Relaxed point defects in Hf3Au4Sn4 (Cm)

Each is one defect in a periodic cell, named by the atoms that it adds and removes. Nearby atoms may have rearranged, and its site needn't be the most stable one. Unless it was free, the lattice is the bulk crystal's, which may come from another functional.

One Sn vacancy (Au24Hf18Sn23), relaxed in r2SCAN:
65
Lattice="6.1223 -6.8187 7.6563 6.1223 6.8187 7.6563 -8.9498 20.456 7.7429" pbc="T T T"
Hf -0.718 6.819 3.852
Sn -2.714 9.092 4.934
Au 0.033 4.549 5.235
Hf 2.658 0 5.623
Hf 2.713 4.533 5.788
Sn 0.465 6.819 6.79
Au 3.289 2.254 7.163
Au 3.258 6.819 7.171
Au -4.255 13.637 7.228
Sn 4.186 0 8.547
Sn 4.168 4.573 8.579
Sn 4.168 9.065 8.579
Sn -3.343 11.358 8.619
Sn -3.343 15.917 8.619
Au 6.82 -4.427 9.135
Au 6.82 4.427 9.135
Au 6.851 0 9.212
Au -0.691 6.819 9.235
Au -0.687 11.366 9.203
Hf 2.013 2.263 9.557
Hf 2.004 6.819 9.587
Hf 2.013 11.374 9.557
Hf -5.522 18.229 9.628
Sn 7.515 -2.273 10.523
Sn 7.515 2.273 10.523
Sn -0.065 9.099 10.492
Sn -0.054 13.637 10.468
Au 2.679 4.538 11.042
Au 2.679 9.099 11.042
Au 2.689 13.637 11.039
Au -4.888 20.456 11.024
Au -4.832 15.921 11.083
Hf 5.417 4.553 11.502
Hf 5.417 9.085 11.502
Hf -2.1 11.357 11.532
Hf -2.1 15.918 11.532
Hf -2.098 20.456 11.563
Sn 3.404 6.819 12.578
Sn 3.408 11.364 12.59
Sn -4.119 18.206 12.616
Sn -4.119 22.706 12.616
Au 6.176 6.819 12.719
Au 6.156 2.27 12.892
Au -1.363 13.637 12.89
Au -1.362 18.172 12.952
Hf 8.836 2.286 13.445
Hf 1.311 9.089 13.487
Hf 1.317 13.637 13.484
Hf 1.311 18.186 13.487
Sn 6.608 4.574 14.408
Sn 6.608 9.064 14.408
Sn -0.908 11.417 14.474
Sn -0.908 15.858 14.474
Sn -0.937 20.456 14.497
Au 9.411 4.565 14.819
Au 1.875 11.365 14.89
Au 1.875 15.909 14.89
Sn 2.795 13.637 16.273
Au 5.435 9.09 16.859
Hf 0.601 15.865 17.284
Hf 0.617 20.456 17.272
Sn 6.057 11.357 18.148
Au 1.29 18.172 18.74
Sn 2 20.456 20.289
Au 4.76 15.922 20.608
